Relaxed structures from a DFT study of these cases:
- C on O's site with added H near the interface of amorphous SiO2 on amorphous InGaZnO4 (model 2)
- C on O's site near the interface of amorphous SiO2 on amorphous InGaZnO4 (model 2)

They can include metastable forms and reference structures, such as a clean host or a free molecule. Learned potentials proposed many of the starting structures, and made any amorphous part.

A periodic cell (CGa20HIn20O149Si35Zn20, charge +1, net moment 2 μB), relaxed in r2SCAN:
246
Lattice="11 0 0 0 11 0 0 0 26.7144" pbc="T T T"
O 6.983 1.463 0.143
In 8.397 5.807 0.097
In 10.995 9.027 0.067
Zn 9.018 1.154 0.232
O 3.531 9.057 0.169
O 7.244 3.966 0.531
Zn 10.712 3.521 0.616
O 6.698 6.925 0.741
O 6.792 9.503 0.909
Zn 5.895 0.198 0.994
O 9.74 10.537 0.984
Ga 2.539 10.523 1.11
Zn 2.666 7.569 1.253
O 9.72 7.79 1.28
Zn 2.346 2.547 1.724
O 3.945 6.229 1.689
O 4.221 0.062 1.795
O 9.533 2.405 1.793
O 1.434 9.178 1.816
O 1.008 4.074 2.019
O 9.064 5.321 2.097
O 1.61 0.848 2.161
Zn 10.695 6.544 2.348
In 8.482 9.212 2.254
Zn 10.553 0.714 2.44
In 7.875 3.431 2.57
In 5.707 6.649 2.585
O 1.47 6.829 2.944
O 3.512 3.315 2.981
In 2.816 5.234 3.179
O 6.584 1.983 3.337
O 7.45 7.628 3.451
Ga 4.545 10.25 3.451
O 8.922 10.797 3.526
O 6.732 5.054 3.638
Ga 1.613 8.585 3.634
O 3.52 8.742 3.703
In 0.035 3.588 3.782
Ga 8.471 5.975 3.83
O 6.342 10.17 3.757
Zn 4.803 2.374 4.013
Zn 1.899 0.82 4.251
O 0.137 1.622 4.256
Ga 7.346 0.647 4.395
O 9.122 4.059 4.394
O 4.417 6.241 4.418
O 10.043 6.737 4.417
O 3.839 0.61 4.48
O 0.895 10.002 4.616
Zn 10.066 0.072 5.138
O 1.515 4.627 5.076
Zn 6.854 8.665 5.101
Ga 5.71 5.125 5.318
Ga 3.698 7.698 5.449
O 1.775 7.767 5.54
O 8.598 1.31 5.629
O 4.554 3.621 5.602
O 5.007 8.992 5.971
Ga 2.747 3.598 6.116
In 0.238 6.32 6.08
O 6.634 6.712 6.126
O 8.274 9.547 6.094
O 6.137 0.954 6.224
O 2.346 1.779 6.26
In 8.986 3.214 6.374
O 7.014 4.208 6.408
In 4.269 0.059 6.495
Ga 1.062 9.458 6.455
O 10.951 10.941 6.931
O 3.945 6.658 7.035
O 9.528 5.29 7.104
Zn 6.095 2.673 7.244
Zn 7.811 0.357 7.258
Ga 7.709 5.767 7.323
O 2.663 9.864 7.253
Ga 0.867 1.46 7.37
O 10.838 2.977 7.377
O 10.839 8.286 7.428
Zn 5.549 7.718 7.475
Ga 9.025 8.808 7.555
O 2.77 4.082 7.885
O 7.998 2.245 8.102
O 1.042 6.075 8.162
Ga 2.943 5.911 8.352
O 8.192 7.375 8.371
Zn 10.912 4.51 8.545
O 4.405 0.567 8.581
O 8.345 10.099 8.768
Zn 3.313 2.488 8.875
O 1.647 1.421 9.045
O 5.349 3.036 8.995
O 7.165 5.211 9.08
O 5.404 8.665 9.066
In 3.537 9.65 9.137
Ga 0.631 7.764 9.202
O 2.545 7.708 9.57
Ga 8.578 2.68 9.761
O 4.111 5.699 9.82
Ga 8.694 6.144 9.813
Ga 5.614 4.616 9.909
O 0.478 9.522 9.99
Zn 9.836 10.543 9.96
O 9.499 4.352 10.093
O 9.919 1.477 10.154
In 7.054 8.921 10.247
O 10.327 7.004 10.258
In 5.26 1.279 10.393
Ga 0.658 1.961 10.459
O 3.674 2.554 10.891
O 1.059 3.722 10.934
O 7.323 2.126 11.048
O 3.492 10.511 11.036
Ga 3.662 7.03 11.131
O 7.867 7.101 11.181
O 6.1 10.572 11.31
O 8.749 9.704 11.492
Ga 2.754 3.827 11.725
In 1.569 10.017 11.683
O 5.83 4.712 11.753
Zn 10.589 4.692 11.822
O 5.264 7.798 11.881
O 0.886 0.986 11.993
In 9.639 7.91 12.247
In 7.686 0.393 12.34
O 2.955 5.614 12.262
O 2.683 8.208 12.314
Zn 6.863 3.34 12.61
In 4.419 9.606 12.723
In 6.679 6.378 12.755
O 10.749 6.253 12.879
Zn 1.423 7.018 13.194
O 8.108 4.683 13.346
O 0.283 9.046 13.295
O 6.177 1.771 13.447
O 10.341 3.35 13.483
O 2.591 3.357 13.553
In 0.937 2.018 13.723
O 8.998 0.719 13.794
O 2.419 10.523 13.763
O 8.171 7.534 13.867
O 5.548 10.421 14.228
In 3.472 5.115 14.256
Si 9.18 4.051 14.415
O 5.298 6.201 14.432
Si 1.136 9.852 14.446
Si 5.636 0.942 14.733
O 0.175 0.091 14.972
O 2.151 6.491 15.117
Si 9.518 10.997 15.103
O 4.183 1.529 15.253
O 8.246 3.044 15.311
O 8.948 9.521 15.327
Si 8.169 8.112 15.378
O 4.015 8.232 15.603
O 1.635 2.315 15.742
Si 5.298 7.248 15.709
O 1.437 8.934 15.734
C 9.943 5.027 15.754
O 6.6 8.152 15.816
O 6.622 1.139 16.024
Si 2.51 7.779 16.061
Si 3.261 2.419 16.172
O 3.833 3.998 16.179
O 9.232 0.866 16.43
H 1.107 1.815 16.391
Si 7.992 1.907 16.428
O 8.874 7.306 16.577
O 5.062 6.245 16.964
Si 9.425 5.939 17.238
Si 4.654 4.773 17.451
O 2.519 7.566 17.648
O 3.138 1.998 17.697
O 5.934 3.91 17.819
O 8.021 2.506 17.924
O 8.228 5.166 18.024
O 10.556 6.311 18.325
O 0.777 0.919 18.436
Si 7.408 3.869 18.523
O 3.655 4.844 18.687
Si 2.067 1.859 18.906
Si 2.618 7.979 19.212
O 1.465 3.282 19.344
O 9.902 9.861 19.288
O 3.022 9.525 19.447
Si 10.869 0.151 19.591
Si 10.912 6.652 19.868
O 1.212 7.602 19.889
O 2.967 1.136 20.024
O 3.735 7.106 19.965
O 7.341 3.802 20.128
Si 3.857 5.52 20.165
O 9.941 1.239 20.37
O 0.18 5.232 20.623
O 9.766 7.546 20.585
O 1 10.61 20.624
Si 2.6 10.645 20.552
O 5.329 5.299 20.701
Si 9.332 9.101 20.663
Si 1.323 4.088 20.756
O 7.738 9.155 20.991
O 2.722 4.844 21.087
Si 6.509 4.443 21.374
Si 9.403 0.705 21.824
O 1.068 2.931 21.848
O 7.783 0.63 21.934
O 9.866 10.108 21.868
O 3.213 10.472 21.999
O 5.815 3.279 22.245
O 7.397 5.437 22.244
Si 7.265 10.096 22.261
O 5.677 9.931 22.353
O 10.049 1.643 22.958
Si 4.41 10.636 23.054
Si 0.496 2.329 23.23
O 4.848 1.143 23.4
O 9.651 5.027 23.424
O 8.771 7.434 23.364
Si 8.272 5.891 23.528
Si 5.283 2.67 23.626
O 7.884 9.796 23.734
O 1.388 1.242 24.048
O 3.931 3.402 24.198
O 0.515 3.532 24.287
O 0.951 6.055 24.293
Si 8.872 8.682 24.394
O 3.888 9.945 24.403
Si 10.796 4.942 24.534
O 6.45 2.856 24.745
O 3.228 7.372 24.817
O 10.326 9.148 24.837
O 7.561 5.641 24.925
Si 2.066 6.405 25.411
O 5.588 8.351 25.448
Si 4.004 8.681 25.392
Si 1.209 1.279 25.677
Si 3.456 3.55 25.737
O 8.158 8.205 25.798
O 2.748 4.986 25.94
O 10.242 4.949 26.077
O 10.784 1.841 26.203
O 2.38 2.38 26.275
O 1.539 10.816 26.269
Si 6.368 2.927 26.369
O 1.308 7.173 26.612
Si 6.733 8.274 26.552
O 4.762 3.196 26.675

A periodic cell (CGa20HIn20O149Si35Zn20, charge +1, net moment 2 μB), relaxed in r2SCAN:
246
Lattice="11 0 0 0 11 0 0 0 26.7144" pbc="T T T"
O 6.995 1.482 0.15
In 8.416 5.831 0.106
In 10.996 9.03 0.054
Zn 9.029 1.159 0.222
O 3.526 9.047 0.159
O 7.244 3.985 0.544
Zn 10.726 3.523 0.595
O 6.703 6.934 0.747
O 6.777 9.507 0.908
Zn 5.895 0.208 0.965
O 9.738 10.538 0.981
Ga 2.545 10.515 1.093
Zn 2.667 7.557 1.235
O 9.72 7.786 1.266
Zn 2.357 2.538 1.7
O 3.947 6.221 1.687
O 4.229 0.055 1.779
O 9.555 2.412 1.798
O 1.437 9.173 1.808
O 1.025 4.071 2.001
O 1.619 0.84 2.149
O 9.082 5.323 2.098
In 8.477 9.21 2.239
Zn 10.703 6.553 2.341
Zn 10.563 0.703 2.426
In 7.883 3.43 2.56
In 5.709 6.648 2.581
O 1.476 6.825 2.944
O 3.501 3.294 2.989
In 2.813 5.219 3.163
O 6.598 1.975 3.328
O 7.457 7.627 3.449
Ga 4.557 10.239 3.432
O 8.931 10.78 3.526
O 6.739 5.053 3.631
Ga 1.63 8.582 3.621
In 0.029 3.567 3.745
O 3.536 8.728 3.695
Ga 8.482 5.976 3.822
O 6.35 10.159 3.761
Zn 4.816 2.359 3.991
Zn 1.91 0.807 4.229
O 0.148 1.608 4.245
Ga 7.356 0.637 4.385
O 9.13 4.057 4.382
O 4.418 6.225 4.421
O 10.048 6.75 4.412
O 3.849 0.597 4.464
O 0.916 9.99 4.615
Zn 10.078 0.068 5.128
O 1.52 4.607 5.053
Zn 6.871 8.662 5.104
Ga 5.721 5.115 5.306
Ga 3.709 7.682 5.449
O 1.791 7.758 5.543
O 8.604 1.302 5.62
O 4.573 3.6 5.591
O 5.007 8.982 5.97
Ga 2.752 3.561 6.071
In 0.258 6.309 6.053
O 6.642 6.723 6.116
O 8.275 9.551 6.12
O 6.141 0.943 6.214
O 2.356 1.743 6.262
In 8.989 3.205 6.356
O 7.031 4.216 6.396
In 4.272 0.047 6.478
Ga 1.081 9.447 6.454
O 10.949 10.918 6.921
O 9.545 5.289 7.066
O 3.959 6.647 7.053
Zn 6.099 2.672 7.204
Zn 7.813 0.353 7.255
O 10.851 2.962 7.324
Ga 7.733 5.785 7.292
O 2.669 9.863 7.271
Ga 0.862 1.437 7.37
Zn 5.558 7.719 7.473
O 10.871 8.288 7.46
Ga 9.067 8.841 7.574
O 2.773 4.039 7.84
O 8.007 2.234 8.097
O 1.071 6.071 8.153
Ga 2.949 5.845 8.325
O 8.259 7.38 8.365
Zn 10.923 4.492 8.477
O 4.413 0.58 8.566
Zn 3.303 2.433 8.815
O 8.352 10.103 8.799
O 5.382 3.054 8.955
O 7.104 5.297 9.041
O 1.614 1.399 9.056
O 5.414 8.674 9.056
Ga 0.647 7.755 9.216
In 3.555 9.675 9.151
O 2.545 7.758 9.626
Ga 8.582 2.66 9.763
Ga 8.669 6.136 9.787
Ga 5.598 4.631 9.873
O 4.016 5.628 9.865
O 9.474 4.356 9.998
Zn 9.796 10.581 10.038
O 0.369 9.45 10.1
O 9.947 1.504 10.17
O 10.404 6.848 10.276
In 7.053 8.918 10.256
In 5.295 1.332 10.354
Ga 0.68 2.028 10.485
O 3.662 2.562 10.794
O 1.121 3.828 10.79
O 3.454 10.548 11.044
O 7.328 2.099 11.059
Ga 3.632 7.076 11.147
O 7.914 7.103 11.183
O 6.059 10.58 11.278
Zn 10.828 5.111 11.422
Ga 2.845 3.954 11.574
O 8.694 9.712 11.557
O 5.848 4.716 11.716
In 1.54 10.061 11.703
O 5.286 7.799 11.826
O 0.885 1.062 12.021
O 2.912 5.71 12.272
In 9.642 7.936 12.302
In 7.573 0.355 12.437
O 2.72 8.303 12.396
Zn 6.866 3.344 12.597
In 6.688 6.363 12.744
In 4.46 9.619 12.674
O 10.799 6.281 12.893
O 2.832 3.358 13.336
Zn 1.478 7.052 13.278
O 0.277 9.075 13.299
O 8.143 4.621 13.36
O 6.17 1.806 13.478
H 9.784 2.123 13.565
O 10.256 2.995 13.712
O 8.981 0.752 13.815
In 1.455 1.823 13.817
O 2.299 10.683 13.833
O 8.173 7.485 13.867
O 5.574 10.464 14.175
In 3.487 5.054 14.275
O 5.295 6.211 14.4
Si 9.148 3.999 14.493
Si 1.068 9.87 14.502
Si 5.584 0.98 14.758
O 0.101 0.037 15.084
O 2.189 6.458 15.144
Si 9.473 0.007 15.154
O 4.127 1.521 15.243
O 8.874 9.527 15.252
O 8.166 3.087 15.432
Si 8.153 8.097 15.37
O 4.02 8.237 15.592
O 1.71 2.579 15.655
C 9.995 5.036 15.721
Si 5.295 7.244 15.69
O 1.444 8.885 15.707
O 6.59 8.161 15.786
O 6.545 1.159 16.065
Si 2.533 7.761 16.079
Si 3.202 2.458 16.177
O 3.96 3.992 16.175
O 9.112 0.828 16.477
Si 7.915 1.905 16.512
O 8.874 7.301 16.561
O 5.092 6.26 16.955
Si 9.472 5.942 17.215
Si 4.69 4.785 17.457
O 3.149 1.996 17.699
O 2.542 7.59 17.667
O 5.975 3.976 17.906
O 7.975 2.471 18.016
O 8.317 5.128 18.015
O 10.595 6.355 18.291
O 0.74 0.855 18.44
Si 7.451 3.886 18.576
O 3.646 4.866 18.656
Si 2.009 1.837 18.833
Si 2.626 7.984 19.242
O 1.404 3.262 19.293
O 9.874 9.832 19.305
O 3.036 9.524 19.49
Si 10.857 0.115 19.602
Si 10.916 6.652 19.856
O 1.213 7.604 19.903
O 2.893 1.149 20.003
O 3.728 7.09 19.993
O 7.414 3.869 20.182
Si 3.836 5.496 20.152
O 9.928 1.205 20.383
O 0.161 5.22 20.589
O 9.753 7.518 20.583
O 0.975 10.561 20.647
Si 2.573 10.666 20.557
Si 1.291 4.056 20.705
O 5.303 5.256 20.699
Si 9.312 9.071 20.674
O 2.695 4.803 21.05
O 7.716 9.121 21.004
Si 6.508 4.461 21.395
Si 9.386 0.677 21.83
O 1.026 2.918 21.819
O 7.764 0.612 21.93
O 9.835 10.075 21.889
O 3.196 10.546 22.01
O 5.849 3.265 22.252
O 7.333 5.492 22.289
O 5.651 9.924 22.34
Si 7.241 10.081 22.256
O 10.032 1.614 22.969
Si 4.403 10.649 23.054
Si 0.476 2.319 23.207
O 4.885 1.134 23.446
O 9.618 5.027 23.422
O 8.785 7.446 23.381
Si 8.255 5.914 23.545
Si 5.307 2.67 23.633
O 7.844 9.793 23.742
O 1.386 1.246 24.033
O 3.949 3.404 24.193
O 0.492 3.525 24.265
O 0.937 6.049 24.282
Si 8.862 8.706 24.396
O 3.878 9.94 24.396
Si 10.779 4.935 24.515
O 6.469 2.882 24.756
O 3.218 7.365 24.807
O 10.312 9.19 24.838
O 7.559 5.671 24.953
Si 2.055 6.397 25.396
O 5.581 8.341 25.444
Si 3.998 8.674 25.378
Si 1.213 1.278 25.659
Si 3.462 3.55 25.725
O 8.157 8.227 25.807
O 2.741 4.981 25.928
O 10.241 4.946 26.067
O 10.791 1.839 26.201
O 2.387 2.375 26.262
O 1.54 10.815 26.257
Si 6.375 2.947 26.376
Si 6.726 8.277 26.548
O 1.301 7.168 26.602
O 4.764 3.204 26.677

A periodic cell (CGa20HIn20O149Si35Zn20, charge +1, net moment 2 μB), relaxed in r2SCAN:
246
Lattice="11 0 0 0 11 0 0 0 26.7144" pbc="T T T"
O 4.75 3.195 0.009
In 8.389 5.796 0.053
In 0.003 9.051 0.051
Zn 9.024 1.19 0.227
O 6.992 1.478 0.181
O 3.547 9.077 0.155
Zn 10.74 3.542 0.595
O 7.236 3.983 0.55
O 6.687 6.912 0.719
O 6.826 9.5 0.884
Zn 5.899 0.172 0.958
O 9.752 10.575 0.969
Ga 2.549 10.543 1.091
Zn 2.681 7.6 1.248
O 9.747 7.849 1.299
Zn 2.354 2.569 1.727
O 3.957 6.255 1.691
O 4.232 0.081 1.777
O 9.561 2.448 1.792
O 1.451 9.202 1.808
O 1.029 4.111 2.002
O 9.079 5.365 2.076
O 1.626 0.865 2.153
In 8.505 9.262 2.247
Zn 10.717 6.574 2.319
Zn 10.577 0.749 2.42
In 7.905 3.475 2.574
In 5.722 6.681 2.576
O 1.48 6.859 2.948
O 3.477 3.326 3.036
In 2.822 5.267 3.17
O 6.612 2.046 3.354
O 7.463 7.672 3.428
Ga 4.565 10.278 3.436
O 8.943 10.858 3.513
O 6.758 5.102 3.635
Ga 1.629 8.617 3.622
O 3.539 8.768 3.688
O 6.368 10.223 3.728
In 0.052 3.624 3.761
Ga 8.498 6.032 3.809
Zn 4.83 2.409 4.005
Zn 1.929 0.861 4.236
O 0.165 1.663 4.244
Ga 7.375 0.699 4.389
O 9.156 4.122 4.397
O 4.429 6.268 4.424
O 10.055 6.792 4.428
O 3.872 0.64 4.47
O 0.922 10.039 4.603
Zn 10.087 0.125 5.119
O 1.528 4.676 5.067
Zn 6.881 8.713 5.071
Ga 5.745 5.174 5.309
Ga 3.715 7.731 5.441
O 1.799 7.802 5.543
O 8.635 1.393 5.619
O 4.604 3.655 5.607
O 5.027 9.036 5.931
O 8.311 9.605 6.039
Ga 2.776 3.638 6.065
In 0.253 6.354 6.086
O 6.653 6.786 6.112
O 6.176 0.999 6.208
O 2.356 1.83 6.216
In 9.029 3.3 6.387
O 7.053 4.287 6.406
Ga 1.093 9.508 6.436
In 4.319 0.081 6.473
O 10.972 10.992 6.91
O 3.978 6.716 7.06
Zn 7.861 0.456 7.234
Zn 6.125 2.737 7.201
O 9.549 5.373 7.16
O 2.694 9.913 7.236
Ga 0.876 1.527 7.329
Ga 7.732 5.86 7.31
O 10.878 3.066 7.393
O 10.869 8.338 7.412
Zn 5.568 7.803 7.46
Ga 9.067 8.885 7.501
O 2.816 4.113 7.838
O 8.026 2.334 8.1
O 1.079 6.133 8.188
Ga 2.968 5.92 8.334
O 8.194 7.501 8.37
O 4.425 0.662 8.55
Zn 10.987 4.548 8.652
O 8.411 10.209 8.699
Zn 3.354 2.497 8.782
O 1.679 1.443 8.987
O 5.454 3.091 8.986
O 5.418 8.833 8.998
O 7.133 5.364 9.061
In 3.515 9.772 9.141
Ga 0.639 7.833 9.188
O 2.561 7.804 9.581
Ga 8.604 2.75 9.765
Ga 8.685 6.223 9.813
Ga 5.626 4.68 9.882
O 4.031 5.66 9.893
Zn 9.911 10.636 9.894
O 0.534 9.595 9.958
O 9.968 1.564 10.077
In 7.126 9.052 10.105
O 9.453 4.437 10.16
O 10.307 7.105 10.239
In 5.282 1.373 10.38
Ga 0.714 2.048 10.39
O 1.066 3.874 10.71
O 3.688 2.675 10.767
O 3.449 10.666 11.03
O 7.408 2.187 11.111
Ga 3.51 7.156 11.119
O 7.822 7.217 11.166
O 6.128 10.648 11.258
O 8.8 9.777 11.405
Ga 2.789 4.046 11.503
O 5.986 4.779 11.734
O 5.149 7.923 11.711
In 1.515 10.128 11.723
O 0.875 1.099 11.917
Zn 10.651 4.633 11.892
O 2.851 5.787 12.245
In 9.621 7.94 12.211
In 7.737 0.428 12.335
O 2.656 8.399 12.385
In 6.427 6.6 12.622
In 4.452 9.723 12.602
Zn 6.854 3.381 12.665
O 10.72 6.261 12.858
Zn 1.379 7.113 13.234
O 2.74 3.431 13.255
O 0.21 9.048 13.267
O 6.212 1.783 13.437
O 10.502 3.157 13.452
In 1.318 1.929 13.74
O 8.261 4.396 13.824
H 8.38 5.38 13.841
O 8.136 7.096 13.855
O 2.04 10.828 13.872
O 8.307 10.794 14.116
O 5.325 10.484 14.23
In 3.355 5.08 14.273
O 5.179 6.243 14.345
Si 0.878 9.914 14.515
Si 5.514 1.007 14.701
Si 9.516 3.595 14.663
O 4.066 1.644 15.1
O 2.102 6.527 15.094
O 10.759 10.914 15.115
O 8.709 2.41 15.414
Si 8.127 7.647 15.407
Si 9.217 10.428 15.352
O 1.657 2.68 15.597
O 3.979 8.264 15.605
O 9.212 8.817 15.56
Si 5.236 7.256 15.659
O 6.59 8.108 15.67
O 1.402 8.953 15.688
O 6.411 1.249 16.034
C 10.22 4.645 15.969
Si 2.471 7.814 16.044
Si 3.15 2.501 16.103
O 3.942 4.022 16.153
Si 7.913 1.526 16.545
O 8.449 6.537 16.516
O 8.704 0.131 16.707
O 5.066 6.272 16.924
Si 9.509 5.614 17.338
Si 4.793 4.756 17.395
O 3.103 1.953 17.599
O 2.463 7.581 17.624
O 6.182 4.023 17.662
O 7.93 2.204 18.001
O 8.643 4.704 18.344
O 10.514 6.466 18.265
O 0.705 0.851 18.416
Si 7.471 3.632 18.583
O 3.859 4.714 18.682
Si 2.001 1.817 18.771
O 1.422 3.25 19.247
Si 2.615 7.958 19.196
O 9.879 9.815 19.325
O 3.037 9.492 19.462
Si 10.851 0.108 19.598
Si 10.903 6.663 19.839
O 2.908 1.126 19.92
O 3.748 7.042 19.864
O 1.222 7.581 19.9
Si 3.891 5.467 20.129
O 7.157 3.589 20.151
O 9.925 1.196 20.389
O 0.156 5.201 20.511
Si 2.588 10.657 20.51
O 9.772 7.517 20.623
O 0.991 10.567 20.625
Si 1.299 4.051 20.655
Si 9.326 9.069 20.702
O 5.313 5.315 20.813
O 2.696 4.811 20.985
O 7.731 9.128 21.03
Si 6.462 4.361 21.398
Si 9.408 0.677 21.85
O 1.045 2.93 21.795
O 9.861 10.078 21.909
O 7.788 0.609 21.983
O 3.227 10.564 21.957
O 7.458 5.312 22.203
O 5.753 3.234 22.297
Si 7.258 10.077 22.289
O 5.668 9.934 22.368
O 10.065 1.632 22.967
Si 4.389 10.632 23.051
Si 0.513 2.334 23.196
O 8.744 7.396 23.338
O 9.699 5.024 23.395
O 4.837 1.105 23.518
Si 8.289 5.835 23.488
Si 5.254 2.643 23.686
O 7.865 9.755 23.766
O 1.406 1.251 24.034
O 3.911 3.395 24.242
O 0.554 3.534 24.263
O 0.983 6.057 24.302
O 3.819 9.878 24.347
Si 8.871 8.633 24.38
Si 10.829 4.94 24.515
O 6.432 2.855 24.788
O 10.325 9.098 24.823
O 7.572 5.575 24.883
O 3.274 7.318 24.864
Si 2.076 6.392 25.442
O 5.609 8.392 25.432
Si 4.014 8.668 25.382
Si 1.205 1.286 25.659
Si 3.445 3.543 25.777
O 8.175 8.128 25.792
O 2.725 4.968 25.999
O 10.253 4.953 26.054
O 10.783 1.858 26.185
O 2.375 2.365 26.297
O 1.525 10.821 26.259
Si 6.358 2.933 26.406
Si 6.749 8.264 26.537
O 1.312 7.183 26.625

A periodic cell (CGa20HIn20O149Si35Zn20, charge +1, net moment 2 μB), relaxed in r2SCAN:
246
Lattice="11 0 0 0 11 0 0 0 26.7144" pbc="T T T"
In 8.395 5.803 0.093
In 10.991 9.034 0.072
Zn 9.024 1.167 0.236
O 6.99 1.468 0.159
O 3.524 9.056 0.162
O 7.245 3.968 0.546
Zn 10.726 3.527 0.608
O 6.694 6.916 0.75
O 6.788 9.494 0.912
Zn 5.891 0.186 0.965
O 9.737 10.55 0.995
Ga 2.541 10.522 1.104
Zn 2.664 7.568 1.246
O 9.726 7.811 1.302
Zn 2.354 2.551 1.718
O 3.946 6.238 1.702
O 4.227 0.057 1.786
O 9.552 2.421 1.809
O 1.439 9.179 1.82
O 1.022 4.082 2.012
O 9.071 5.335 2.105
O 1.617 0.85 2.16
In 8.478 9.228 2.262
Zn 10.56 0.72 2.442
Zn 10.697 6.556 2.355
In 7.887 3.443 2.58
In 5.712 6.655 2.596
O 3.498 3.314 3.004
O 1.47 6.834 2.957
In 2.816 5.24 3.183
O 6.597 2.002 3.352
Ga 4.556 10.255 3.444
O 7.454 7.64 3.465
O 8.926 10.808 3.542
Ga 1.614 8.59 3.636
O 6.744 5.067 3.654
O 3.521 8.752 3.717
In 0.036 3.589 3.765
Ga 8.482 5.989 3.841
O 6.351 10.18 3.764
Zn 4.816 2.389 4.01
Zn 1.911 0.82 4.239
O 0.155 1.629 4.264
Ga 7.352 0.664 4.41
O 9.139 4.072 4.408
O 4.43 6.248 4.429
O 10.044 6.753 4.447
O 3.848 0.621 4.468
O 0.904 10.004 4.624
Zn 10.079 0.086 5.141
O 1.515 4.631 5.077
Zn 6.87 8.68 5.113
Ga 5.728 5.141 5.335
Ga 3.701 7.708 5.45
O 8.618 1.33 5.64
O 4.572 3.629 5.613
O 1.774 7.767 5.561
O 5.014 9.001 5.977
Ga 2.754 3.601 6.098
In 0.238 6.312 6.108
O 8.283 9.558 6.126
O 6.156 0.958 6.206
O 6.655 6.736 6.157
O 2.365 1.782 6.277
In 9.017 3.231 6.395
O 7.04 4.231 6.416
In 4.281 0.069 6.475
Ga 1.073 9.455 6.464
O 10.955 10.938 6.935
O 3.952 6.664 7.035
O 9.556 5.284 7.141
Zn 6.111 2.683 7.214
Zn 7.826 0.37 7.262
Ga 7.742 5.788 7.339
O 2.671 9.889 7.25
Ga 0.878 1.451 7.378
O 10.859 2.972 7.419
Zn 5.547 7.732 7.481
O 10.867 8.308 7.491
Ga 9.058 8.842 7.586
O 2.748 4.094 7.868
O 8.006 2.253 8.107
O 1.042 6.093 8.213
Ga 2.937 5.919 8.337
O 8.279 7.383 8.409
O 4.428 0.596 8.552
Zn 0.009 4.47 8.624
Zn 3.317 2.485 8.815
O 8.344 10.118 8.795
O 5.369 3.06 8.958
O 1.658 1.384 9.057
O 7.161 5.27 9.086
O 5.396 8.672 9.075
In 3.545 9.7 9.132
Ga 0.641 7.78 9.261
O 2.558 7.768 9.562
Ga 8.559 2.678 9.774
O 4.088 5.701 9.815
Ga 8.723 6.154 9.84
Ga 5.614 4.634 9.876
Zn 9.805 10.599 10.009
O 9.456 4.361 10.133
O 0.411 9.514 10.103
O 9.937 1.521 10.168
In 7.038 8.941 10.266
In 5.237 1.322 10.383
O 10.402 6.963 10.402
Ga 0.689 1.99 10.462
O 3.655 2.635 10.805
O 1.042 3.817 10.767
O 3.504 10.616 11.014
O 7.297 2.129 11.053
Ga 3.704 7.091 11.089
O 7.907 7.13 11.198
O 6.077 10.603 11.297
O 8.703 9.758 11.53
Ga 2.747 3.959 11.59
O 5.823 4.747 11.721
In 1.592 10.126 11.695
Zn 10.53 4.536 11.831
O 5.32 7.837 11.847
O 0.894 1.082 12.033
O 2.918 5.735 12.228
In 9.651 8.002 12.224
O 2.756 8.321 12.25
In 7.602 0.416 12.415
Zn 6.804 3.356 12.59
In 6.689 6.382 12.744
In 4.451 9.66 12.687
O 10.827 6.198 12.955
Zn 1.582 7.112 13.181
O 0.326 8.941 13.302
O 2.608 3.423 13.359
O 8.097 4.632 13.352
O 6.133 1.817 13.465
O 10.343 3.343 13.465
O 8.946 0.744 13.83
In 1.036 2.031 13.828
O 2.372 10.534 13.756
H 10.559 5.993 13.874
O 8.284 7.427 13.857
In 3.46 5.054 14.248
O 5.568 10.464 14.199
Si 9.152 3.969 14.419
O 5.273 6.186 14.375
Si 1.114 9.837 14.463
Si 5.573 0.984 14.752
O 0.123 0.038 14.95
O 2.152 6.502 15.076
Si 9.485 10.978 15.109
O 4.115 1.529 15.224
O 8.944 9.476 15.238
Si 8.188 8.069 15.349
O 8.279 2.996 15.372
O 4.024 8.211 15.595
O 1.628 2.517 15.677
C 9.92 5.044 15.696
Si 5.297 7.213 15.669
O 6.605 8.12 15.7
O 1.448 8.923 15.742
O 6.558 1.169 16.043
Si 3.142 2.428 16.133
O 3.887 3.986 16.143
Si 2.522 7.768 16.065
O 9.143 0.754 16.472
Si 7.961 1.851 16.477
O 8.855 7.295 16.587
O 5.111 6.217 16.928
Si 9.427 5.922 17.227
Si 4.671 4.743 17.419
O 2.531 7.537 17.646
O 3.124 1.983 17.665
O 5.95 3.901 17.842
O 8.007 2.454 17.967
O 8.259 5.108 17.999
O 10.56 6.298 18.301
O 0.726 0.831 18.433
Si 7.417 3.838 18.54
O 3.654 4.838 18.64
Si 2.001 1.812 18.812
Si 2.615 7.95 19.219
O 1.399 3.233 19.291
O 9.869 9.805 19.314
O 3.022 9.492 19.46
Si 10.853 0.09 19.602
Si 10.905 6.617 19.859
O 1.201 7.571 19.877
O 2.897 1.117 19.97
O 3.72 7.064 19.973
O 7.37 3.811 20.145
Si 3.84 5.471 20.135
O 9.928 1.18 20.389
Si 2.576 10.638 20.533
O 0.164 5.19 20.597
O 9.753 7.491 20.591
O 0.979 10.537 20.639
Si 1.297 4.027 20.703
O 5.306 5.245 20.689
Si 9.315 9.047 20.687
O 2.702 4.775 21.035
O 7.72 9.099 21.021
Si 6.504 4.432 21.377
Si 9.395 0.654 21.84
O 1.04 2.893 21.823
O 7.774 0.589 21.947
O 9.845 10.052 21.899
O 3.21 10.517 21.982
O 5.839 3.256 22.255
O 7.362 5.452 22.253
Si 7.247 10.059 22.274
O 5.658 9.908 22.355
O 10.042 1.597 22.974
Si 4.399 10.633 23.046
Si 0.484 2.306 23.214
O 4.866 1.124 23.432
O 9.629 5.011 23.419
O 8.778 7.422 23.378
Si 8.256 5.885 23.529
Si 5.296 2.656 23.635
O 7.85 9.769 23.759
O 1.39 1.237 24.048
O 3.944 3.394 24.202
O 0.5 3.518 24.266
O 0.939 6.043 24.295
Si 8.864 8.673 24.405
O 3.866 9.927 24.387
Si 10.783 4.926 24.519
O 6.458 2.854 24.76
O 3.221 7.357 24.824
O 7.547 5.635 24.93
O 10.312 9.157 24.851
Si 2.054 6.393 25.412
Si 3.997 8.673 25.384
O 5.582 8.348 25.454
Si 1.209 1.277 25.672
Si 3.46 3.544 25.735
O 8.158 8.181 25.814
O 2.741 4.974 25.941
O 10.233 4.939 26.068
O 10.787 1.844 26.209
O 2.385 2.372 26.275
O 1.53 10.815 26.272
Si 6.37 2.93 26.381
O 1.299 7.164 26.616
Si 6.728 8.263 26.556
O 4.763 3.197 26.685
